Relaxed point defects in ErVO4 (I41/a)

Each is one defect in a periodic cell, named by the atoms that it adds and removes. Nearby atoms may have rearranged, and its site needn't be the most stable one. Unless it was free, the lattice is the bulk crystal's, which may come from another functional.

One interstitial Se atom (Er10O40SeV10, charge -2), loosely relaxed in r2SCAN:
61
Lattice="7.484 2.4947 -5.5294 -2.4947 7.484 -5.5294 7.484 2.4947 5.5294" pbc="T T T"
O 5.889 9.856 -7.884
O 4.275 7.413 -7.803
Er 7.47 6.22 -6.936
V 5.031 8.691 -6.922
O 6.317 8.013 -6.003
O 1.222 8.071 -6.024
O 3.8 9.467 -6.012
O 8.641 9.494 -5.902
O 5.696 5.513 -5.67
O 9.168 6.944 -5.484
O -1.239 6.871 -5.055
O 3.48 6.989 -5.075
O 1.228 5.524 -5.001
O 11.24 10.458 -5.026
V 10.145 6.24 -4.253
V 4.898 6.281 -4.27
Er 2.49 3.811 -4.176
V 9.968 11.24 -4.153
Er 7.57 3.553 -4.08
Er 2.582 8.725 -4.074
Er 7.37 8.873 -4.071
V 0.021 6.236 -4.046
Se 7.196 6.161 -3.834
O 5.269 7.859 -3.414
O 9.472 4.925 -3.337
O 4.335 4.958 -3.316
O 0.767 7.596 -3.266
O 10.668 7.603 -3.326
O 5.76 2.463 -3.201
O -0.752 4.884 -3.239
O 9.188 10.047 -3.2
O 13.23 7.405 -2.461
O 1.72 5.116 -2.398
O 6.646 10.06 -2.32
O 3.219 2.644 -2.24
O 11.805 4.983 -2.148
O 3.113 7.532 -2.119
O 8.137 7.819 -2.069
O 6.982 4.516 -1.964
V 7.484 6.225 -1.466
V 2.471 1.316 -1.408
Er 5.073 3.747 -1.375
Er 9.999 3.812 -1.368
Er 4.945 8.733 -1.395
Er 9.932 8.775 -1.385
V 2.448 6.192 -1.264
V 12.494 6.345 -1.299
O 3.883 5.503 -0.552
O 6.1 6.891 -0.649
O 11.02 6.96 -0.594
O 1.183 1.951 -0.459
O 8.851 5.6 -0.546
O 13.772 5.499 -0.396
O 8.719 3.092 0.483
O 11.186 4.543 0.522
O 6.256 4.552 0.509
O 4.051 3.033 0.553
Er 5 6.241 1.343
V 7.471 3.824 1.45
O 6.693 2.575 2.326
O 8.279 5.115 2.305

One interstitial Se atom (Er10O40SeV10), loosely relaxed in r2SCAN:
61
Lattice="7.484 2.4947 -5.5294 -2.4947 7.484 -5.5294 7.484 2.4947 5.5294" pbc="T T T"
Se 5.754 9.345 -7.889
O 4.194 7.069 -7.605
Er 7.556 6.204 -6.97
V 4.662 7.994 -6.264
O 1.363 7.969 -6.046
O 8.755 9.508 -6.009
O 3.705 9.401 -5.935
O 6.295 7.753 -5.801
O -1.102 7.049 -5.206
O 6.215 5.399 -5.066
O 8.708 7.006 -5.108
O 1.302 5.489 -4.986
O 3.779 7.001 -4.963
O 11.338 10.491 -4.992
V 10.006 6.241 -4.253
Er 7.505 3.797 -4.201
Er 7.551 8.789 -4.171
V 9.986 11.24 -4.195
Er 2.51 3.737 -4.144
V 0.013 6.288 -4.138
Er 2.486 8.777 -4.097
V 5.173 6.165 -3.938
O 5.675 2.572 -3.319
O -0.75 4.86 -3.326
O 9.261 5.015 -3.32
O 10.678 7.485 -3.278
O 0.82 7.603 -3.32
O 5.718 7.664 -3.265
O 4.163 4.969 -3.213
O 9.297 9.972 -3.249
O 6.459 5.358 -2.539
O 3.268 2.531 -2.27
O 1.72 4.994 -2.301
O 11.74 4.986 -2.284
O 13.261 7.453 -2.31
O 8.133 7.557 -2.303
O 6.796 9.998 -2.315
O 3.28 7.53 -2.249
O 7.739 3.524 -1.953
V 2.554 1.248 -1.366
Er 5.135 3.69 -1.416
Er 9.958 3.804 -1.387
V 2.522 6.236 -1.385
V 12.484 6.238 -1.369
V 7.422 6.283 -1.394
Er 9.831 8.574 -1.369
Er 5.016 8.78 -1.383
O 1.251 2.029 -0.497
O 3.794 5.468 -0.495
O 13.761 5.462 -0.482
O 8.764 5.595 -0.539
O 6.199 7.032 -0.467
O 11.199 6.993 -0.488
O 3.845 3.002 0.432
O 6.28 4.523 0.398
O 11.174 4.498 0.448
O 8.817 2.995 0.496
V 7.523 3.741 1.347
Er 4.985 6.179 1.374
O 8.265 5.02 2.241
O 6.765 2.505 2.278

One interstitial Se atom (Er10O40SeV10, charge +2), loosely relaxed in r2SCAN:
61
Lattice="7.484 2.4947 -5.5294 -2.4947 7.484 -5.5294 7.484 2.4947 5.5294" pbc="T T T"
O 4.215 7.429 -7.822
O 5.715 9.954 -7.696
Er 7.528 6.239 -6.921
V 4.972 8.65 -6.86
O 1.23 8 -6.009
O 3.702 9.364 -5.954
O 8.144 9.392 -5.904
O 6.071 7.795 -5.791
Se 9.652 8.699 -5.487
O 6.385 5.455 -5.059
O 8.914 7.016 -5.133
O 1.282 5.524 -5.042
O -1.352 6.962 -4.977
O 3.638 6.953 -5.03
O 11.11 10.46 -5.022
V 5.081 6.325 -4.337
Er 2.466 3.707 -4.215
Er 7.516 3.731 -4.133
V -0.006 6.246 -4.134
Er 2.461 8.718 -4.117
V 9.92 11.317 -4.055
V 10.12 6.125 -4.036
Er 7.205 8.824 -3.958
O 4.258 5.022 -3.307
O 0.685 7.548 -3.259
O 10.767 7.53 -3.29
O 5.806 2.57 -3.238
O 9.183 4.947 -3.221
O -0.731 4.998 -3.153
O 5.628 7.444 -3.168
O 9.122 10.046 -3.183
O 1.793 4.948 -2.386
O 3.328 2.565 -2.294
O 6.768 4.976 -2.253
O 11.602 5.053 -2.346
O 8.214 7.537 -2.334
O 13.279 7.5 -2.302
O 3.141 7.605 -2.224
O 6.618 10.004 -2.212
V 3.17 5.916 -2.047
V 2.512 1.308 -1.399
Er 9.913 3.754 -1.361
V 12.475 6.245 -1.408
V 7.496 6.271 -1.378
Er 9.934 8.744 -1.395
Er 5.206 3.613 -1.35
Er 4.943 8.771 -1.281
O 4.251 5.465 -0.711
O 8.798 5.541 -0.505
O 13.701 5.486 -0.46
O 11.254 7.038 -0.496
O 1.3 2.048 -0.431
O 6.291 7.05 -0.419
O 3.853 2.991 0.5
O 6.258 4.481 0.549
O 11.194 4.495 0.467
O 8.628 3.056 0.555
Er 5.114 6.259 1.413
V 7.439 3.758 1.548
O 6.669 2.424 2.37
O 8.281 5.059 2.358

One interstitial Se atom (Er10O40SeV10, charge +4), loosely relaxed in r2SCAN:
61
Lattice="7.484 2.4947 -5.5294 -2.4947 7.484 -5.5294 7.484 2.4947 5.5294" pbc="T T T"
O 5.785 9.964 -7.859
O 4.232 7.473 -7.811
Er 7.564 6.238 -6.98
V 5.012 8.726 -6.906
O 8.676 9.552 -6.086
O 6.203 7.862 -5.979
O 1.212 7.973 -6.047
O 3.724 9.462 -6.034
O 3.973 4.747 -5.816
O -1.165 6.857 -5.158
O 1.17 5.295 -5.143
O 8.764 7.085 -5.141
O 3.424 7.008 -5.002
O 11.306 10.588 -5.023
O 6.409 5.291 -4.844
V 4.656 6 -4.446
Er 7.617 3.393 -4.274
V 10.052 6.312 -4.261
Er 7.505 8.991 -4.309
Er 2.445 8.826 -4.16
V 10.017 11.308 -4.153
Er 2.525 3.623 -4.088
V 0.008 6.216 -4.091
Se 7.187 6.211 -3.476
O 9.09 5.08 -3.4
O 5.666 7.26 -3.428
O 5.751 2.649 -3.275
O 0.72 7.56 -3.312
O 9.233 10.016 -3.285
O -0.778 4.973 -3.219
O 4.161 5.016 -3.204
O 10.655 7.542 -3.232
O 1.713 5.035 -2.385
O 6.698 9.949 -2.395
O 3.286 2.539 -2.297
O 11.626 5.11 -2.329
O 13.233 7.515 -2.267
O 3.207 7.565 -2.297
O 6.829 5.219 -2.132
O 8.099 7.623 -2.137
V 2.481 1.236 -1.467
Er 4.968 8.689 -1.484
Er 9.97 8.879 -1.459
Er 5.039 3.758 -1.369
Er 9.976 3.771 -1.442
V 12.511 6.245 -1.386
V 2.479 6.272 -1.423
V 7.707 6.629 -0.78
O 13.815 5.465 -0.606
O 1.242 1.965 -0.524
O 3.737 5.529 -0.495
O 8.915 5.458 -0.44
O 6.104 6.974 -0.36
O 3.824 3.043 0.416
O 8.712 3.02 0.368
O 11.29 4.557 0.395
O 6.231 4.516 0.486
V 7.474 3.733 1.368
Er 4.918 6.246 1.416
O 6.722 2.434 2.232
O 8.239 5.008 2.272

One interstitial Se atom (Er10O40SeV10, charge +6), loosely relaxed in r2SCAN:
61
Lattice="7.484 2.4947 -5.5294 -2.4947 7.484 -5.5294 7.484 2.4947 5.5294" pbc="T T T"
O 4.128 7.595 -7.81
O 5.74 9.99 -7.833
V 4.984 8.754 -6.888
Er 7.497 6.224 -6.841
O 8.894 9.302 -6.091
O 6.237 7.933 -5.984
O 1.261 7.941 -5.939
O 1.259 5.437 -5.055
O 3.726 7.036 -5.051
O 6.242 5.478 -4.977
O -1.251 6.997 -4.976
O 8.98 7.206 -4.8
Se 9.978 8.734 -4.815
O 10.975 10.258 -4.801
Er 2.379 3.652 -4.221
Er 7.485 3.742 -4.18
Er 2.603 8.827 -4.224
V 0.049 6.24 -4.136
V 4.942 6.232 -4.139
Er 7.112 8.612 -4.049
V 10.233 6.013 -3.882
V 9.722 11.45 -3.876
O 10.881 7.854 -3.517
O 9.071 9.607 -3.516
O 5.702 2.726 -3.332
O 9.261 4.768 -3.324
O -0.652 5.062 -3.118
O 5.631 7.414 -3.121
O 3.964 5.191 -3.039
O 1.021 7.287 -3.042
O 3.45 2.102 -2.556
O 11.521 5.383 -2.557
O 1.705 4.729 -2.371
O 3.277 7.746 -2.37
O 6.732 4.977 -2.302
O 8.342 7.369 -2.281
O 13.196 7.646 -2.164
O 6.761 9.82 -2.161
V 2.498 6.234 -2.069
Er 9.914 3.637 -1.366
Er 5.056 3.84 -1.363
V 7.485 6.213 -1.356
V 12.478 6.34 -1.351
V 2.487 1.149 -1.347
Er 4.979 8.748 -1.314
Er 9.979 8.728 -1.313
O 3.576 5.665 -0.563
O 1.276 2.037 -0.518
O 6.223 2.105 -0.48
O 8.742 5.377 -0.479
O 13.692 5.453 -0.524
O 6.231 7.036 -0.454
O 11.213 7.024 -0.403
O 3.676 2.999 0.368
O 11.291 4.487 0.373
O 8.844 2.964 0.485
O 6.127 4.523 0.488
V 7.485 3.742 1.292
Er 5.353 6.359 1.478
O 6.81 2.511 2.271
O 8.158 4.971 2.274

One interstitial Se atom (Er10O40SeV10, charge -1, atomic moments summing to 0.9 μB), loosely relaxed in r2SCAN:
61
Lattice="7.484 2.4947 -5.5294 -2.4947 7.484 -5.5294 7.484 2.4947 5.5294" pbc="T T T"
Se 5.732 9.355 -7.9
O 4.216 7.055 -7.595
Er 7.512 6.175 -6.932
V 4.681 7.987 -6.227
O 1.361 7.97 -6.043
O 8.764 9.515 -6.017
O 3.714 9.409 -5.921
O 6.349 7.765 -5.842
O -1.107 7.049 -5.211
O 6.231 5.375 -5.113
O 8.727 7.012 -5.098
O 1.297 5.489 -4.976
O 3.729 7.005 -4.987
O 11.336 10.479 -5.002
Er 7.465 3.844 -4.223
V 10.016 6.239 -4.247
Er 7.538 8.775 -4.168
V 9.986 11.228 -4.204
Er 2.515 3.748 -4.129
V 0.002 6.29 -4.136
Er 2.497 8.768 -4.101
V 5.156 6.183 -3.901
O 5.677 2.552 -3.326
O -0.752 4.86 -3.318
O 9.263 5.015 -3.315
O 10.688 7.481 -3.271
O 0.817 7.608 -3.321
O 5.72 7.742 -3.297
O 9.304 9.965 -3.251
O 4.15 4.905 -3.221
O 6.469 5.388 -2.529
O 3.274 2.523 -2.268
O 1.7 4.981 -2.277
O 11.747 4.979 -2.267
O 13.255 7.429 -2.335
O 3.291 7.507 -2.263
O 8.15 7.58 -2.286
O 6.794 10.013 -2.318
O 7.714 3.534 -1.97
V 2.557 1.248 -1.363
Er 5.139 3.705 -1.437
Er 9.952 3.809 -1.389
V 2.524 6.221 -1.388
V 12.495 6.239 -1.352
V 7.428 6.303 -1.392
Er 5.029 8.765 -1.406
Er 9.865 8.592 -1.35
O 1.266 2.032 -0.484
O 13.772 5.427 -0.493
O 3.795 5.463 -0.487
O 8.759 5.589 -0.536
O 6.199 7.04 -0.456
O 11.185 6.975 -0.493
O 3.852 2.998 0.433
O 6.271 4.533 0.397
O 8.812 2.995 0.49
O 11.167 4.492 0.454
V 7.517 3.748 1.341
Er 4.982 6.188 1.384
O 8.259 5.016 2.245
O 6.755 2.522 2.277

One interstitial Se atom (Er10O40SeV10, charge +1, atomic moments summing to 0.8 μB), loosely relaxed in r2SCAN:
61
Lattice="7.484 2.4947 -5.5294 -2.4947 7.484 -5.5294 7.484 2.4947 5.5294" pbc="T T T"
Se 5.436 9.253 -8.132
O 4.243 7.021 -7.573
Er 7.54 6.228 -6.986
V 4.689 8.02 -6.249
O 1.358 7.957 -6.018
O 8.764 9.553 -5.99
O 6.365 7.95 -5.93
O 3.707 9.402 -5.923
O -1.088 7.058 -5.233
O 6.192 5.52 -5.097
O 8.688 7.035 -5.11
O 1.342 5.501 -4.984
O 3.805 6.995 -4.955
O 11.351 10.497 -4.958
V 10.006 6.273 -4.272
Er 7.519 3.957 -4.245
V 0.014 6.259 -4.184
Er 7.546 8.809 -4.159
V 9.987 11.228 -4.169
Er 2.495 3.726 -4.131
Er 2.452 8.743 -4.083
V 5.131 6.162 -3.913
O -0.747 4.861 -3.357
O 9.282 5.072 -3.302
O 10.691 7.488 -3.279
O 5.733 7.637 -3.256
O 5.726 2.532 -3.249
O 4.178 4.916 -3.198
O 0.683 7.551 -3.221
O 9.302 9.962 -3.232
O 6.506 5.277 -2.535
O 3.268 2.504 -2.269
O 11.778 4.947 -2.261
O 1.719 4.993 -2.293
O 13.272 7.426 -2.327
O 3.275 7.484 -2.266
O 8.14 7.573 -2.301
O 6.779 10.015 -2.306
O 7.933 3.396 -2.024
Er 5.061 3.689 -1.38
Er 10.02 3.853 -1.35
V 2.501 6.228 -1.366
V 12.499 6.233 -1.362
V 7.419 6.293 -1.416
Er 9.856 8.571 -1.377
Er 5.003 8.784 -1.379
V 2.549 1.241 -1.345
O 8.731 5.582 -0.55
O 1.257 2.073 -0.49
O 3.769 5.451 -0.471
O 6.185 7.019 -0.482
O 11.201 6.974 -0.493
O 13.787 5.503 -0.449
O 3.841 2.981 0.441
O 6.277 4.495 0.393
O 8.826 3.037 0.509
O 11.205 4.53 0.482
V 7.513 3.734 1.366
Er 4.988 6.131 1.362
O 8.245 5.033 2.248
O 6.762 2.462 2.267

One interstitial Se atom (Er10O40SeV10, charge +3, atomic moments summing to 0.9 μB), loosely relaxed in r2SCAN:
61
Lattice="7.484 2.4947 -5.5294 -2.4947 7.484 -5.5294 7.484 2.4947 5.5294" pbc="T T T"
O 4.204 7.482 -7.828
Se 7.287 8.772 -7.787
O 5.755 9.752 -7.64
Er 7.55 6.012 -6.807
V 4.718 8.481 -6.579
O 8.642 9.606 -6.065
O 1.043 7.774 -5.954
O 6.252 7.837 -5.983
O 3.841 7.189 -5.222
O 1.532 5.49 -5.071
O 8.755 7.044 -5.056
O -1.585 7.057 -5.127
O 11.114 10.45 -5.126
O 6.331 5.481 -4.957
V -0.045 6.249 -4.927
V 5.016 6.273 -4.185
Er 7.434 3.73 -4.095
Er 2.51 3.794 -4.094
V 9.947 6.241 -4.101
Er 2.374 8.761 -4.139
Er 7.473 8.766 -4.127
V 9.939 11.252 -4.125
O -0.697 5.087 -3.451
O 0.48 7.443 -3.383
O 4.218 5.073 -3.267
O 5.73 2.529 -3.237
O 9.148 4.984 -3.182
O 5.71 7.52 -3.236
O 10.778 7.503 -3.239
O 9.19 9.984 -3.207
O 8.255 7.505 -2.352
O 11.665 4.95 -2.302
O 3.161 7.525 -2.341
O 13.242 7.624 -2.309
O 6.643 9.973 -2.339
O 3.239 2.536 -2.22
O 6.709 4.968 -2.205
O 1.726 5.108 -2.186
V 12.456 6.291 -1.486
V 2.437 1.233 -1.428
Er 4.955 3.78 -1.362
V 7.493 6.273 -1.411
Er 9.997 8.659 -1.434
Er 4.853 8.817 -1.44
V 2.58 6.342 -1.263
Er 9.941 4.029 -1.246
O 3.89 5.545 -0.472
O 13.675 5.586 -0.53
O 11.27 7.012 -0.485
O 6.387 7.248 -0.45
O 1.237 1.949 -0.42
O 6 2.049 -0.442
O 8.731 5.598 -0.418
O 3.688 2.987 0.487
O 8.669 2.991 0.474
O 6.235 4.581 0.477
O 11.139 4.545 0.559
V 7.454 3.784 1.409
Er 4.992 6.26 1.366
O 6.621 2.521 2.264
O 8.267 5.029 2.33

One interstitial Se atom (Er10O40SeV10, charge +5, atomic moments summing to 0.9 μB), loosely relaxed in r2SCAN:
61
Lattice="7.484 2.4947 -5.5294 -2.4947 7.484 -5.5294 7.484 2.4947 5.5294" pbc="T T T"
O 4.137 7.585 -7.812
O 5.733 9.993 -7.819
Er 7.508 6.238 -6.852
V 4.979 8.752 -6.881
O 8.857 9.305 -6.072
O 1.251 7.944 -5.965
O 6.238 7.935 -5.983
O 1.264 5.444 -5.062
O 3.727 7.032 -5.06
O 6.268 5.479 -4.983
O -1.28 6.995 -4.982
O 8.974 7.186 -4.802
Se 9.977 8.733 -4.812
O 10.982 10.28 -4.802
Er 2.393 3.683 -4.197
Er 7.483 3.741 -4.178
Er 2.592 8.794 -4.199
V 4.946 6.218 -4.149
V 0.043 6.257 -4.15
Er 7.117 8.618 -4.052
V 10.215 6.023 -3.891
V 9.74 11.44 -3.89
O 10.874 7.836 -3.491
O 9.08 9.626 -3.493
O 5.714 2.713 -3.315
O 9.245 4.78 -3.312
O -0.645 5.06 -3.126
O 4.025 5.124 -3.121
O 0.957 7.357 -3.126
O 5.631 7.416 -3.125
O 3.45 2.139 -2.533
O 11.516 5.343 -2.534
O 1.737 4.695 -2.321
O 6.736 4.974 -2.291
O 8.335 7.38 -2.283
O 3.247 7.779 -2.323
O 13.217 7.627 -2.181
O 6.738 9.837 -2.181
V 2.5 6.234 -1.999
V 2.481 1.161 -1.367
Er 9.927 3.647 -1.38
Er 5.041 3.831 -1.379
V 7.491 6.214 -1.353
V 12.484 6.323 -1.368
Er 4.965 8.731 -1.325
Er 9.978 8.729 -1.31
O 1.283 2.045 -0.512
O 6.208 2.092 -0.483
O 8.756 5.39 -0.485
O 13.682 5.439 -0.516
O 3.616 5.662 -0.541
O 6.234 7.035 -0.454
O 11.221 7.021 -0.432
O 3.695 2.999 0.39
O 11.272 4.487 0.392
O 8.828 2.961 0.476
O 6.14 4.526 0.476
V 7.484 3.743 1.291
Er 5.352 6.354 1.476
O 6.789 2.521 2.268
O 8.176 4.965 2.27
